Relaxed surfaces of C5Si4N15Zr16 (P3m1)

Miller indices refer to the conventional cell with roughly a = 3.2 Å, c = 53.2 Å. A slab's termination, or an adsorbate's site, needn't be the most stable one. Unless it was free, the lattice is the bulk crystal's, which may come from another functional.

A (01-13) slab (20 C, 60 N, 16 Si and 64 Zr atoms), relaxed in r2SCAN with the first 90 atoms held:
160
Lattice="3.2003 0 0 -1.6002 54.0196 0 0 0 29.6353" pbc="T T F"
C 0 51.13 11.753
Zr 0 14.137 11.905
N 1.6 32.019 11.925
Zr 1.6 44.286 11.884
Zr 1.6 19.631 11.984
N 0 37.506 12.005
C 1.6 5.387 12.333
N 1.6 29.204 12.363
N 0 34.693 12.443
Zr 0 47.072 12.385
N 0 10.32 12.5
Zr 0 22.453 12.48
Zr 1.6 52.565 12.464
Si 1.6 3.53 12.623
N 1.6 15.7 12.597
Zr 1.6 38.929 12.718
Si 0 8.607 12.767
N 1.6 12.884 13.036
Zr 1.6 25.264 12.977
N 0 43.131 12.999
C 1.6 0.43 13.106
Zr 0 30.752 13.057
N 1.6 48.588 13.084
Zr 0 17.109 13.312
N 0 40.324 13.436
N 1.6 45.812 13.516
C 0 3.068 13.63
N 1.6 21.326 13.591
Zr 1.6 33.576 13.552
N 0 26.814 13.671
C 1.6 8.144 13.774
Zr 0 50.087 13.785
Si 0 1.207 13.92
N 1.6 18.51 14.029
Si 1.6 6.285 14.064
Zr 0 11.773 14.144
N 0 24 14.109
Zr 0 36.382 14.05
Zr 1.6 41.868 14.13
Zr 1.6 28.226 14.386
C 1.6 51.557 14.491
Zr 1.6 14.564 14.644
Zr 0 44.713 14.622
Zr 0 20.058 14.723
N 0 32.445 14.663
N 1.6 37.933 14.744
C 0 5.814 15.072
N 0 29.63 15.102
Zr 1.6 47.498 15.123
N 1.6 10.747 15.239
Zr 1.6 22.879 15.219
N 1.6 35.12 15.182
Zr 0 52.991 15.203
N 0 16.127 15.335
Si 0 3.957 15.361
Si 1.6 9.033 15.505
Zr 0 39.355 15.457
Zr 0 25.69 15.716
N 1.6 43.557 15.737
C 0 0.856 15.844
N 0 13.311 15.774
Zr 1.6 31.179 15.796
N 0 49.015 15.822
Zr 1.6 17.535 16.051
N 1.6 40.751 16.175
N 0 21.753 16.329
Zr 0 34.002 16.291
N 0 46.239 16.255
C 1.6 3.495 16.368
N 1.6 27.241 16.409
C 0 8.571 16.512
Zr 1.6 50.513 16.524
Si 1.6 1.633 16.658
Si 0 6.712 16.802
N 0 18.936 16.768
N 1.6 24.426 16.848
Zr 1.6 36.809 16.789
Zr 1.6 12.2 16.882
Zr 0 42.295 16.869
Zr 0 28.653 17.124
C 0 51.983 17.23
Zr 0 14.99 17.382
N 1.6 32.872 17.402
Zr 1.6 45.139 17.361
Zr 1.6 20.485 17.462
N 0 38.36 17.482
C 1.6 6.24 17.811
N 1.6 30.057 17.84
N 0 35.546 17.92
Zr 0 47.925 17.862
Zr 1.6 24.439 7.708
N 1.6 12.305 7.804
N 0 25.959 8.169
N 1.6 45.128 8.348
Zr 0 11.202 8.535
N 0 23.13 8.592
Zr 0 35.581 8.769
Zr 1.6 27.332 8.973
Zr 0 44.043 9.112
Zr 1.6 13.79 9.246
N 1.6 37.094 9.228
N 1.6 9.885 9.49
N 0 28.801 9.547
N 1.6 34.285 9.673
Zr 1.6 46.706 9.735
N 0 15.324 9.779
Zr 1.6 22.101 9.781
Zr 0 38.404 10.048
N 0 12.5 10.245
N 0 48.187 10.246
Zr 0 24.839 10.255
N 1.6 42.767 10.253
Si 1.6 8.478 10.409
Zr 1.6 30.214 10.37
Zr 1.6 16.614 10.643
Zr 0 33.148 10.736
N 1.6 39.866 10.672
N 0 45.403 10.744
N 0 20.932 10.85
N 1.6 26.393 10.909
C 0 7.729 11.014
Zr 1.6 49.594 11.117
N 0 18.044 11.293
N 1.6 23.565 11.344
Zr 1.6 35.943 11.339
Zr 0 41.451 11.284
Si 0 5.824 11.369
Zr 1.6 11.305 11.386
Zr 0 27.838 11.653
N 0 11.251 17.82
Zr 0 23.227 17.906
Zr 1.6 53.432 17.899
Si 1.6 4.397 18.062
Zr 1.6 39.824 18.125
Si 0 9.569 18.221
N 1.6 16.505 18.167
Zr 0 31.601 18.416
N 0 43.951 18.476
C 1.6 1.207 18.582
N 1.6 49.344 18.588
Zr 0 17.966 18.722
C 0 3.887 18.978
C 1.6 8.962 18.951
Zr 1.6 34.263 19.042
N 0 41.151 18.962
N 1.6 22.194 19.102
Zr 0 50.938 19.212
Si 0 2.069 19.336
Zr 1.6 42.68 19.393
Si 1.6 7.209 19.525
N 1.6 19.357 19.526
N 0 33.174 19.805
Zr 0 20.886 19.989
C 1.6 52.367 20.068
C 0 6.611 20.254
Zr 0 53.819 20.553
Si 0 4.855 20.741
C 0 1.577 21.237
C 1.6 4.212 21.451
Si 1.6 2.504 21.711
